Relaxed surfaces of ScRh2Si2 (I4/mmm)

Miller indices refer to the conventional cell with roughly a = 4.0 Å, c = 9.8 Å. A slab's termination, or an adsorbate's site, needn't be the most stable one. Unless it was free, the lattice is the bulk crystal's, which may come from another functional.

A (001) slab (4 Rh, 2 Sc and 4 Si atoms), relaxed in RPBE with the first 6 atoms held:
10
Lattice="4.0146 0 0 0 4.0146 0 0 0 23.6045" pbc="T T F"
Sc 0 0 6.646
Si 2.007 2.007 7.234
Rh 2.007 0 8.671
Rh 0 2.007 8.671
Si 0 0 9.962
Sc 2.007 2.007 11.142
Si 0 0 12.351
Rh 2.007 0 13.596
Rh 0 2.007 13.596
Si 2.007 2.007 14.821

A (001) slab (4 Rh, 2 Sc and 4 Si atoms), relaxed in RPBE with the first 6 atoms held:
10
Lattice="4.0146 0 0 0 4.0146 0 0 0 23.6045" pbc="T T F"
Si 2.007 2.007 6.302
Rh 2.007 0 7.527
Rh 0 2.007 7.527
Si 0 0 8.782
Sc 2.007 2.007 9.962
Si 0 0 11.142
Rh 2.007 0 12.48
Rh 0 2.007 12.48
Si 2.007 2.007 13.907
Sc 0 0 14.485

A (001) slab with H added as an adsorbate (1 H, 8 Rh, 4 Sc and 8 Si atoms), relaxed in RPBE with the first 12 atoms held:
21
Lattice="4.0146 4.0146 0 -4.0146 4.0146 0 0 0 23.6045" pbc="T T F"
Sc 0 0 6.646
Sc 0 4.015 6.646
Si -2.007 2.007 7.234
Si 2.007 2.007 7.234
Rh 0 2.007 8.671
Rh -2.007 4.015 8.671
Rh 2.007 4.015 8.671
Rh 0 6.022 8.671
Si 0 0 9.962
Si 0 4.015 9.962
Sc -2.007 2.007 11.142
Sc 2.007 2.007 11.142
Si 0 0 12.37
Si 0 4.015 12.37
Rh -0.006 2.007 13.616
Rh -2.008 4.009 13.617
Rh 2.007 4.021 13.617
Rh 0.006 6.022 13.618
Si -2.007 2.007 14.858
Si 2.007 2.007 14.899
H 2.005 2.007 16.407

A (001) slab with H added as an adsorbate (1 H, 8 Rh, 4 Sc and 8 Si atoms), relaxed in RPBE with the first 12 atoms held:
21
Lattice="4.0146 4.0146 0 -4.0146 4.0146 0 0 0 23.6045" pbc="T T F"
Si -2.007 2.007 6.302
Si 2.007 2.007 6.302
Rh 0 2.007 7.527
Rh -2.007 4.015 7.527
Rh 2.007 4.015 7.527
Rh 0 6.022 7.527
Si 0 0 8.782
Si 0 4.015 8.782
Sc -2.007 2.007 9.962
Sc 2.007 2.007 9.962
Si 0 0 11.142
Si 0 4.015 11.142
Rh 0 2.007 12.437
Rh 0 6.022 12.449
Rh -2.007 4.014 12.478
Rh 2.007 4.014 12.478
Si -1.918 2.007 13.835
Si 1.918 2.007 13.835
Sc 0 4.317 14.606
Sc 0 7.727 14.607
H 0 6.022 15.785
